Relaxed structures: amorphous Si59Al41 oxynitride with 59% N

A learned potential made each cell by melting and quenching, and DFT then relaxed it at 0 K.

A cell of the glass, with its volume free (Al18N36O25Si26), relaxed in r2SCAN+rVV10:
105
Lattice="10.5502 0 0 0 10.5502 0 0 0 10.5502" pbc="T T T"
N 2.097 8.29 0.103
N 5.031 9.266 0.116
Si 10.397 5.222 0.206
Si 9.09 7.962 0.192
Al 4.251 5.169 0.269
N 10.127 6.768 0.816
N 7.509 7.74 0.753
N 5.2 6.683 0.937
Al 3.713 7.916 1.079
Si 8.118 3.828 1.231
N 9.834 3.925 1.196
N 9.54 9.299 1.158
Si 8.983 0.39 1.365
N 2.468 0.518 1.359
Al 3.349 2.507 1.408
Al 0.963 7.787 1.501
Al 4.321 10.448 1.553
N 4.962 1.563 1.765
O 7.673 2.493 1.923
Al 6.743 6.512 1.909
O 3.92 4.617 1.958
N 10.321 1.177 2.147
N 7.471 0.078 2.214
O 7.49 4.964 2.278
Si 6.498 1.483 2.443
N 2.423 6.934 2.351
Al 8.053 8.939 2.443
Si 10.523 2.905 2.5
Si 1.216 0.309 2.554
N 1.726 2.99 2.616
N 4.21 9.036 2.726
O 1.169 9.154 2.721
Si 3.425 5.763 3.056
N 6.944 7.662 3.355
Al 2.588 8.393 3.556
Si 5.343 8.183 3.701
O 6.407 2.118 3.941
N 9.523 3.367 3.89
N 4.512 6.709 3.993
Al 8.137 4.597 4.078
O 1.433 0.483 4.193
Si 2.31 3.405 4.165
O 8.899 8.842 4.196
O 2.821 4.932 4.283
O 8.954 6.125 4.26
Si 8.153 7.421 4.629
O 3.482 2.446 4.758
O 6.786 4.894 5.237
Si 6.361 1.529 5.414
Si 10.174 2.974 5.43
N 1.244 3.448 5.433
N 2.591 8.148 5.397
N 5.337 8.593 5.357
Si 4.117 7.394 5.54
Si 0.726 0.287 5.654
N 7.253 0.079 5.772
N 4.886 0.77 5.861
N 9.946 1.326 5.9
Al 8.784 9.562 5.908
O 0.687 6.365 5.961
Si 3.499 1.642 6.179
N 0.168 9.262 6.211
O 8.072 7.749 6.294
Si 1.22 7.859 6.332
Si 5.729 9.915 6.316
N 7.1 2.621 6.482
Si 1.032 4.822 6.463
O 2.07 0.706 6.558
Si 6.56 4.217 6.707
N 9.976 4.166 6.721
O 4.405 6.5 6.793
Al 8.364 1.28 6.996
N 3.463 2.274 7.739
N 2.231 4.964 7.674
O 7.724 5.137 7.687
O 8.805 10.182 7.665
N 5.202 4.252 7.801
Si 3.907 5.449 7.893
O 5.547 9.594 7.859
Al 7.827 7.049 7.978
O 1.237 7.874 8.024
Si 9.07 4.154 8.096
Al 10.277 9.274 8.195
Al 2.04 1.231 8.386
N 8.784 2.469 8.462
Si 4.697 2.836 8.768
O 6.447 7.327 8.937
O 9.153 7.947 9.017
N 0.542 0.058 9.159
N 5.927 1.654 9.234
N 0.949 2.537 9.25
Al 2.091 3.911 9.244
Al 4.997 10.478 9.229
O 3.219 0.173 9.261
O 9.595 5.076 9.319
Si 10.143 1.552 9.415
N 3.738 6.202 9.389
Al 2.07 6.927 9.365
Si 7.504 2.153 9.679
N 3.748 3.427 10.17
O 7.368 3.728 10.334
O 1.415 5.281 10.28
Al 1.961 10.086 10.34
N 8.746 1.189 10.431
Si 6.012 7.856 10.4

A cell of the glass, with its volume free (Al18N36O25Si26), relaxed in r2SCAN+rVV10:
105
Lattice="10.6311 0 0 0 10.6311 0 0 0 10.6311" pbc="T T T"
O 2.818 8.736 0.016
Al 1.043 8.822 0.096
N 2.626 1.211 0.192
Si 8.311 5.463 0.186
O 0.032 2.308 0.416
O 6.399 1.414 0.551
Si 0.666 6.052 0.611
N 7.468 6.92 0.576
O 5.011 10 0.798
Si 1.112 1.026 0.962
N 3.104 3.922 1.143
O 4.94 7.409 1.14
O 0.524 7.549 1.147
Si 4.02 8.761 1.079
N 0.35 10.218 1.141
Si 3.209 2.253 1.43
N 8.524 4.334 1.456
Al 10.167 3.547 1.624
Si 5.626 0.596 1.724
Si 6.31 6.881 1.835
N 0.667 4.988 2.072
O 8.853 9.279 2.319
N 4.389 1.589 2.44
Si 2.425 4.895 2.392
O 6.191 5.318 2.439
N 1.724 1.606 2.494
O 2.735 6.48 2.545
O 3.467 8.935 2.615
Si 7.399 4.29 2.691
Si 10.413 9.692 2.687
N 6.326 10.443 3.11
N 7.174 2.706 3.348
N 6.692 7.733 3.326
Si 2.4 7.898 3.306
Si 7.529 9.268 3.262
N 10.194 2.888 3.39
N 0.929 8.763 3.495
Al 3.143 1.28 3.744
O 2.79 4.112 3.725
Si 0.653 1.686 3.88
Al 10.311 5.229 3.862
N 10.232 0.324 4.099
Si 8.714 2.895 4.138
O 8.537 4.592 4.066
O 9.766 6.849 4.172
Al 5.226 10.263 4.661
O 3.477 10.57 4.819
Si 6.546 2.35 4.922
N 8.235 9.346 4.852
Si 6.241 7.366 4.973
N 2.588 7.641 4.992
N 1.863 1.931 5.103
Si 9.005 7.784 5.247
Al 2.281 3.78 5.332
O 0.581 4.544 5.336
N 4.968 6.269 5.257
Al 1.11 8.621 5.301
Si 9.065 0.147 5.413
O 5.552 1.223 5.366
O 6.238 3.805 5.534
N 8.279 1.945 5.564
N 7.651 6.915 5.831
N 5.304 8.724 5.821
Si 3.89 7.454 5.988
Si 5.127 4.834 6.154
O 10.259 8.207 6.228
Al 2.524 0.555 6.267
N 3.711 3.998 6.445
O 1.427 9.852 6.545
O 8.611 4.567 6.992
Al 10.515 4.573 6.989
N 9.35 10.538 7.082
Si 7.702 5.98 7.252
Al 8.524 2.747 7.377
N 6.063 5.477 7.596
N 3.503 7.32 7.646
Al 5.581 9.335 7.638
Al 0.082 9.423 7.645
O 10.314 2.982 7.743
N 0.516 5.996 7.743
N 3.344 1.021 7.796
Al 4.021 2.775 7.796
N 6.518 0.108 8.127
Si 8.188 0.013 8.354
N 8.441 6.941 8.424
N 5.732 2.854 8.506
Al 1.919 6.873 8.544
Al 4.861 6.667 8.671
Si 10.083 6.733 8.819
N 8.416 1.677 8.943
O 5.91 8.092 8.88
O 0.862 0.835 9.015
Si 5.959 4.401 9.048
N 0.492 8.226 9.018
Si 2.404 1.53 9.138
N 2.706 3.219 9.079
Al 10.208 2.01 9.258
Al 6.532 1.511 9.427
O 8.483 9.509 9.493
O 7.425 4.585 9.73
N 4.625 5.199 9.725
Al 7.56 8.017 9.674
Si 3.078 4.535 10.124
N 2.017 5.872 10.188
N 9.91 5.734 10.269

A cell of the glass, with its volume free (Al18N36O25Si26), relaxed in r2SCAN+rVV10:
105
Lattice="10.4618 0 0 0 10.4618 0 0 0 10.4618" pbc="T T T"
O 8.197 9.854 0.009
N 8.739 4.36 0.342
Si 1.994 4.844 0.367
Si 9.13 8.551 0.407
O 5.749 7.132 0.467
N 9.922 1.594 0.561
N 0.954 6.285 0.764
N 0.247 9.167 0.812
Al 3.846 10.333 0.821
N 5.622 0.265 0.976
N 2.59 1.363 1.028
Si 7.179 3.907 0.993
Al 9.521 5.898 1.129
Al 0.898 0.411 1.209
N 8.336 7.295 1.272
N 7.274 2.292 1.651
Si 6.728 6.852 1.782
Si 8.837 1.572 1.936
N 2.096 4.089 1.879
O 3.55 9.183 1.999
Si 5.806 1.487 2.171
N 6.627 5.052 2.155
Si 2.94 2.654 2.303
N 4.724 2.851 2.276
Al 1.342 5.643 2.575
N 8.572 0.056 2.812
O 10.024 5.472 2.833
O 0.706 0.419 2.938
O 9.519 2.709 2.913
O 6.085 7.821 2.888
Al 4.914 9.082 3.042
Si 5.423 4.219 3.208
O 4.29 5.361 3.3
O 0.031 8.334 3.482
Si 10.069 9.893 3.527
N 5.779 0.414 3.583
N 2.181 6.877 3.607
O 2.58 2.107 3.762
Si 7.41 0.257 4.106
O 8.185 6.954 4.12
Si 9.308 5.853 4.274
Si 9.033 2.816 4.439
Si 3.187 5.788 4.376
Si 0.998 7.605 4.579
O 7.829 1.74 4.737
O 4.45 8.933 4.724
N 5.813 3.743 4.827
O 2.104 4.579 4.793
N 8.597 4.429 4.903
O 0.048 6.403 5.215
N 9.807 10.08 5.195
Al 1.882 2.434 5.323
N 7.172 9.563 5.42
Al 7.37 7.592 5.499
N 10.233 2.459 5.55
Al 5.249 10.307 5.581
Si 7.056 4.524 5.723
O 1.678 8.425 5.777
N 3.717 6.314 5.92
Al 3.398 8.287 5.968
Si 10.421 0.863 6.141
N 6.504 6.109 6.114
O 1.556 0.904 6.284
Al 4.944 2.919 6.294
O 3.209 3.089 6.359
Si 8.687 9.546 6.382
Al 2.429 4.758 6.573
N 5.697 1.287 6.758
Si 5.055 5.989 6.949
N 8.609 7.975 6.893
Al 9.528 3.662 6.995
O 0.883 3.918 7.121
N 3.949 9.596 7.139
N 7.524 3.632 7.165
N 9.109 0.434 7.417
Al 7.493 1.792 7.648
O 4.933 4.415 7.586
N 2.026 5.915 7.99
Al 5.097 0.169 8.148
N 9.533 5.371 8.065
Si 8.905 7 8.249
Si 0.711 4.959 8.39
N 4.719 6.925 8.35
Al 2.541 9.725 8.393
N 9.268 2.632 8.683
Al 7.815 4.673 8.851
N 7.39 6.51 8.895
Al 9.986 0.935 9.048
Si 3.133 6.681 9.045
N 1.363 0.637 9.083
O 6.633 0.986 9.056
O 6.024 9.098 9.23
O 3.604 2.751 9.284
Al 4.594 4.175 9.397
Si 6.034 7.374 9.356
O 3.792 0.245 9.481
N 9.849 7.757 9.471
N 2.376 8.183 9.489
Si 2.632 1.576 9.739
N 0.904 3.957 9.818
O 6.323 4.003 9.98
Si 9.867 3.177 10.184
N 3.452 5.406 10.174
Si 6.673 10.301 10.219
Si 0.93 7.873 10.352

A cell of the glass, with its volume free (Al18N36O25Si26), relaxed in r2SCAN+rVV10:
105
Lattice="10.5581 0 0 0 10.5581 0 0 0 10.5581" pbc="T T T"
N 9.524 4.318 0.017
N 7.023 2.824 0.051
Si 5.199 3.086 0.136
O 4.73 1.511 0.19
O 10.433 10.294 0.182
O 4.599 6.974 0.441
N 8.009 0.017 0.603
Al 1.122 4.038 0.736
N 6.922 5.555 0.716
N 1.083 5.92 0.704
Si 7.704 7.071 0.682
Al 3.858 8.74 0.865
O 3.177 10.502 1.187
Al 7.729 1.703 1.361
N 4.511 3.934 1.467
Al 5.146 5.65 1.526
N 5.51 9.527 1.455
Si 9.896 0.08 1.726
O 9.518 1.754 1.732
Al 4.764 0.655 1.802
N 2.22 8.406 1.87
Si 1.742 6.79 2.054
N 7.567 7.767 2.209
O 0.879 0.408 2.425
N 1.639 3.453 2.425
Si 2.238 10.009 2.441
N 6.44 1.248 2.522
Al 7.196 9.658 2.471
O 3.369 6.246 2.552
Si 3.398 3.437 2.665
O 3.73 1.831 2.861
Al 0.191 2.173 2.994
N 9.033 10.086 3.053
O 5.587 6.135 3.278
O 9.806 3.652 3.465
N 0.887 6.334 3.475
Si 7.225 6.694 3.479
Al 0.7 4.574 3.642
O 7.978 5.337 3.562
N 3.18 10.367 3.884
Si 4.169 6.672 4.011
Si 6.558 1.296 4.183
O 3.74 3.803 4.201
N 6.972 10.024 4.413
Si 3.628 1.358 4.518
Al 8.481 4.053 4.588
N 4.65 8.217 4.629
O 0.164 1.628 4.667
Si 8.746 10.024 4.724
N 7.34 2.653 4.882
O 7.14 7.448 4.91
Si 1.564 6.787 4.964
N 1.744 8.477 4.957
Si 3.283 9.163 5.077
N 5.166 1.477 5.187
O 1.21 4.062 5.257
N 3.139 6.138 5.267
Si 6.189 8.719 5.275
O 9.626 8.813 5.371
Si 1.005 2.523 5.714
N 2.525 1.739 5.797
Al 3.594 4.434 5.857
O 8.644 0.388 6.142
Si 6.107 2.673 6.124
O 9.079 4.861 6.054
Si 0.512 8.765 6.103
N 0.51 6.857 6.39
N 5.331 4.142 6.567
N 3.47 9.7 6.672
O 6.328 9.124 6.821
Si 9.653 5.966 7.042
Si 2.452 0.48 7.056
N 0.835 10.192 7.072
O 0.227 2.409 7.177
Al 9.915 0.776 7.327
O 2.646 4.337 7.41
N 6.751 1.837 7.479
Al 7.13 10.524 7.528
O 8.586 7.093 7.579
Al 1.654 5.789 7.715
Al 3.222 8.557 8.046
Si 5.679 4.648 8.187
N 3.106 1.228 8.405
N 10.542 5.322 8.435
O 5.349 6.292 8.419
O 2.48 7.107 8.37
N 8.693 9.673 8.548
N 7.383 4.313 8.656
Si 7.519 2.553 8.764
Al 2.955 3.076 8.751
Si 8.416 8.003 8.905
N 9.121 1.713 8.974
Al 10.454 3.315 8.954
O 6.134 0.071 9.072
Al 4.403 0.389 9.302
N 4.675 3.743 9.25
N 4.224 8.926 9.506
Si 5.252 7.448 9.552
Si 9.104 0.144 9.845
N 1.489 3.216 9.792
N 6.891 7.989 9.872
Si 10.286 5.855 10.163
N 9.17 7.167 10.251
Si 7.809 4.42 10.393
Al 6.519 9.722 10.502

A cell of the glass, with its volume free (Al18N36O25Si26), relaxed in r2SCAN+rVV10:
105
Lattice="10.5006 0 0 0 10.5006 0 0 0 10.5006" pbc="T T T"
N 7.057 1.274 0.042
O 4.244 6.621 0.119
Al 10.005 3.93 0.3
Si 9.844 9.576 0.469
Al 2.15 3.893 0.639
Si 0.109 6.513 0.558
Si 0.512 1.611 0.745
Si 4.813 4.979 0.686
Si 7.694 5.455 0.664
O 5.226 3.271 0.981
O 0.838 9.274 0.976
N 1.005 5.149 1.138
N 4.894 0.292 1.403
Al 7.194 8.452 1.457
N 3.11 8.609 1.464
O 7.575 4.016 1.629
N 7.253 6.681 1.641
O 1.767 0.911 1.733
N 10.164 2.719 1.688
N 8.763 9.307 1.747
Al 4.633 2.051 2.101
N 2.923 3.39 2.234
N 10.416 7.096 2.224
Si 1.829 9.565 2.293
N 4.696 5.406 2.378
Si 4.412 9.365 2.382
Si 0.731 5.66 2.753
Al 6.01 6.521 2.948
N 5.868 8.498 2.921
Si 9.776 8.554 2.897
Al 2.127 2.034 3.177
Si 7.266 3.667 3.251
Si 3.425 4.699 3.281
Si 9.959 3.016 3.385
O 5.791 2.886 3.512
N 10.048 4.754 3.548
N 0.509 9.561 3.47
N 2.207 5.894 3.567
N 3.234 9.665 3.597
O 3.803 1.601 3.723
O 7.174 5.239 3.917
N 8.373 2.628 3.971
O 8.644 7.921 4.011
Al 8.84 6.014 4.093
N 0.655 2.125 4.172
Al 7.039 8.873 4.401
Al 0.445 0.417 4.739
Si 4.637 2.564 4.757
N 3.728 4 4.924
O 7.049 10.471 4.989
Si 2.416 6.63 5.086
Si 2.824 9.46 5.218
O 4.029 6.658 5.349
Al 8.074 1.363 5.364
O 1.893 8.104 5.369
O 6.612 7.476 5.492
O 9.502 0.257 5.736
N 1.922 0.205 5.832
O 9.336 6.092 5.831
O 5.089 1.845 6.064
N 1.755 5.565 6.263
Al 5.076 7.532 6.411
Si 3.148 4.534 6.516
O 4.099 9.136 6.463
Si 0.118 5.538 6.835
Al 7.846 6.761 6.795
N 7.742 2.247 6.991
Al 9.406 9.776 7.19
O 8.283 8.394 7.287
Si 1.504 0.199 7.456
Al 6.028 1.651 7.528
N 10.223 3.996 7.515
N 4.498 4.955 7.618
N 7.557 5.064 7.557
N 2.559 3.383 7.707
Si 8.477 3.598 7.715
O 0.536 1.476 7.77
O 10.385 6.71 7.928
N 0.58 9.331 7.856
N 6.017 7.185 8.023
Si 4.062 9.794 8.13
Si 0.978 2.966 8.224
O 2.9 0.402 8.274
Si 6.065 5.421 8.268
N 5.629 10.418 8.392
O 8.357 10.478 8.411
Al 7.141 9.179 8.493
Si 3.991 3.637 8.633
N 5.305 2.677 8.835
Si 0.381 7.972 8.808
N 3.705 8.528 9.152
O 8.556 3.121 9.409
Al 8.55 1.276 9.564
Al 5.267 7.695 9.631
O 9.602 8.33 9.87
N 1.016 2.902 10.01
N 1.372 7.209 9.996
O 3.536 4.345 10.132
N 6.277 5.059 10.072
Al 6.455 2.954 10.242
N 6.479 8.933 10.322
N 10.034 0.611 10.353
Si 5.897 0.099 10.477
N 9.24 5.571 10.495
Si 2.908 7.807 10.478

A cell of the glass, with its volume free (Al18N36O25Si26), relaxed in r2SCAN+rVV10:
105
Lattice="10.598 0 0 0 10.598 0 0 0 10.598" pbc="T T T"
O 9.842 4.879 0.074
Al 5.579 6.047 0.218
N 7.235 5.446 0.342
N 1.647 0.92 0.496
Si 5.02 9.074 0.468
O 7.457 0.593 0.566
Si 5.916 1.192 0.68
Si 9.715 3.413 0.689
N 5.102 7.567 1.096
N 4.07 5.104 1.307
N 4.929 10.517 1.322
Al 9.324 8.034 1.501
Al 3.977 3.298 1.66
N 0.222 2.751 1.814
O 8.49 3.554 1.843
Si 7.766 5.193 1.913
Si 1.473 1.547 2.026
N 5.526 2.258 2.089
N 8.82 6.467 2.26
Al 4.033 6.676 2.262
O 2.461 7.428 2.274
Al 9.305 2.171 2.944
N 2.604 2.631 2.87
N 10.591 8.328 2.928
O 1.329 0.245 2.96
Al 5.005 0.554 3.007
N 9.238 0.313 3.064
N 6.711 4.913 3.226
Si 1.391 7.345 3.419
Si 0.004 10.037 3.447
O 6.668 7.671 3.624
Al 6.309 3.155 3.658
Al 1.14 3.879 3.714
Al 9.595 6.732 3.826
N 0.683 5.752 3.929
O 6.338 10.379 3.909
N 4.436 6.33 3.988
O 7.791 2.153 4.082
Si 6.126 6.197 4.167
O 3.813 0.627 4.304
O 10.287 2.973 4.339
Al 8.05 0.253 4.483
Si 3.24 2.336 4.57
Si 6.345 8.869 4.691
N 4.925 2.871 4.896
O 2.489 3.965 4.927
O 0.222 9.933 5.022
N 1.987 7.597 5.145
Si 3.832 7.197 5.307
N 4.764 8.68 5.387
N 7.874 9.199 5.395
Al 8.985 2.733 5.501
O 8.005 4.182 5.63
N 9.854 7.09 5.606
Si 0.771 6.274 5.693
O 6.678 6.348 5.741
O 2.302 1.788 5.81
Al 4.084 10.301 5.926
O 8.869 0.999 6.034
Al 1.133 9.053 6.136
Si 8.957 8.337 6.343
Si 5.18 2.466 6.533
N 3.945 6.023 6.542
Al 2.944 4.49 6.59
O 2.464 9.993 6.706
N 5.227 0.743 6.947
N 1.25 5.408 7.06
Si 7.733 3.981 7.21
Al 1.86 0.996 7.259
N 6.723 2.649 7.314
Si 6.993 6.652 7.315
N 10.099 9.235 7.332
O 9.272 3.29 7.417
Si 9.369 0.248 7.453
N 3.963 3.194 7.559
O 8.138 7.756 7.615
N 0.119 1.171 7.983
Si 4.356 6.638 8.031
O 5.754 7.438 7.957
Si 6.464 1.125 8.129
N 7.597 5.321 8.152
O 3.217 7.795 8.278
N 7.932 0.201 8.487
Si 10.181 2.647 8.603
Si 0.842 5.403 8.765
N 2.772 1.045 8.884
O 10.141 6.534 8.931
Si 4.07 2.283 9.017
N 0.876 3.652 9.025
Al 10.098 8.392 9.079
N 4.573 5.615 9.338
N 5.566 1.626 9.609
N 1.173 8.976 9.633
Al 8.552 5.647 9.709
Si 2.397 7.81 9.658
N 1.991 6.082 9.932
O 6.198 9.308 9.935
Al 1.802 2.357 9.964
O 9.315 2.459 10.002
Si 2.196 10.352 10.019
Si 7.709 9.968 10.059
Si 3.366 5.015 10.33
N 3.356 3.238 10.372
O 3.402 9.123 10.391
N 8.919 8.813 10.475
